Relaxed structures: In0.125Ga0.875As/In0.3125Al0.0625Ga0.625As0.75P0.25 on GaAs(001)

Each layer is strained to the substrate's lattice, and an alloy is one quasirandom cell.

Bulk In0.3125Al0.0625Ga0.625As0.75P0.25, strained in its (001) plane (1 Al, 12 As, 10 Ga, 5 In and 4 P atoms), relaxed in r2SCAN+rVV10:
32
Lattice="7.9917 0 0 0 7.9917 0 0 0 11.6182" pbc="T T T"
In 4.071 4.002 0.734
Al 7.895 4.004 0.731
Ga 4.054 7.985 0.672
In 7.943 7.988 0.666
As 1.888 4.022 2.103
As 2.108 7.969 2.077
P 6.08 4.017 2.299
As 5.894 7.98 2.268
Ga 5.979 2.029 3.63
In 2.03 1.991 3.662
In 2.026 6.004 3.744
Ga 5.981 5.974 3.708
As 7.896 1.906 5.105
P 7.89 6.08 5.103
As 4.107 2.026 5.199
P 4.111 5.968 5.195
Ga 4.042 7.944 6.54
Ga 7.946 7.942 6.528
Ga 4.076 4.044 6.593
In 7.925 4.035 6.583
As 1.983 7.973 7.934
As 2.102 4.007 8.02
As 6.006 7.977 7.99
P 5.892 4.007 8.069
Ga 2.007 1.985 9.398
Ga 5.972 2.024 9.36
Ga 2.007 6.001 9.42
Ga 5.975 5.965 9.379
As 4.017 1.914 10.806
As 7.957 2.112 10.782
As 7.957 5.881 10.785
As 4.019 6.078 10.806

A superlattice of the two layers (2 Al, 41 As, 33 Ga, 13 In and 7 P atoms), relaxed in r2SCAN:
96
Lattice="7.9917 0 0 0 7.9917 0 0 0 34.698" pbc="T T T"
Ga 7.978 4.065 0.727
Ga 4.037 7.922 0.718
Ga 4.018 4.064 0.764
In 7.976 7.93 0.75
As 1.994 4.02 2.164
As 6.007 4.113 2.155
As 5.9 7.882 2.241
As 2.107 7.981 2.225
Ga 2.021 2.016 3.609
Ga 2.017 5.986 3.638
In 5.987 2.025 3.653
Ga 5.983 5.975 3.699
As 0.109 1.998 5.123
As 3.899 2.008 5.146
As 0.018 5.998 5.069
As 3.984 5.98 5.093
Ga 0.026 4.008 6.507
Ga 3.976 4.005 6.509
Ga 0.024 7.983 6.508
Ga 3.976 7.981 6.512
As 5.996 0.004 7.907
As 2.014 4.008 7.92
As 5.982 3.994 7.887
As 1.998 7.985 7.939
Ga 2.012 2.013 9.321
Ga 5.976 2.011 9.321
Ga 2.01 5.984 9.317
Ga 5.974 5.984 9.315
As 0.003 2.092 10.687
As 0.011 5.906 10.667
As 3.973 6.008 10.75
As 3.988 1.987 10.77
Ga 0.027 4.011 12.177
Ga 3.973 4.009 12.152
In 0.032 7.985 12.176
Ga 3.956 7.981 12.209
As 5.982 4.077 13.513
As 2.017 3.992 13.637
As 5.912 7.907 13.618
As 2.066 0.011 13.765
Ga 5.974 5.964 15.036
Ga 2.014 2.039 15.144
In 5.982 2.025 15.073
Ga 2.007 5.959 15.111
As 7.948 5.879 16.467
As 4.028 6.025 16.49
As 3.936 1.946 16.623
As 0.061 2.117 16.601
Ga 4.032 7.943 17.986
In 7.961 7.954 18.019
In 4.064 4.03 18.131
Al 7.905 4.038 18.084
As 2.117 7.931 19.431
As 1.877 4.056 19.475
P 6.092 4.027 19.648
As 5.884 7.971 19.579
Ga 5.979 2.023 20.947
In 2.031 1.986 20.973
Ga 5.982 5.982 21.046
In 2.025 6.007 21.127
As 7.897 1.9 22.417
P 7.879 6.081 22.449
As 4.106 2.025 22.513
P 4.121 5.969 22.538
Ga 7.943 7.948 23.85
Ga 4.079 4.038 23.914
In 7.926 4.022 23.904
Ga 4.043 7.95 23.862
As 1.981 7.977 25.243
As 2.105 4.004 25.338
As 6.006 7.982 25.3
P 5.892 4.003 25.386
Ga 2.007 1.979 26.707
Ga 5.971 2.02 26.664
Ga 2.005 6.008 26.723
Ga 5.974 5.97 26.678
As 4.021 1.891 28.102
As 7.953 2.105 28.076
As 7.954 5.886 28.082
As 4.02 6.099 28.104
In 4.07 3.998 29.596
Al 7.887 3.998 29.625
Ga 4.061 7.987 29.62
In 7.932 7.99 29.581
As 1.898 4.001 30.953
As 2.09 7.983 30.996
P 6.057 4.01 31.165
As 5.915 7.98 31.22
Ga 5.979 2.066 32.542
In 2.024 2.017 32.566
Ga 5.982 5.927 32.609
In 2.02 5.969 32.59
As 7.895 2.085 34.021
P 7.911 5.906 33.97
As 4.102 2.023 34.104
P 4.081 5.965 34.053
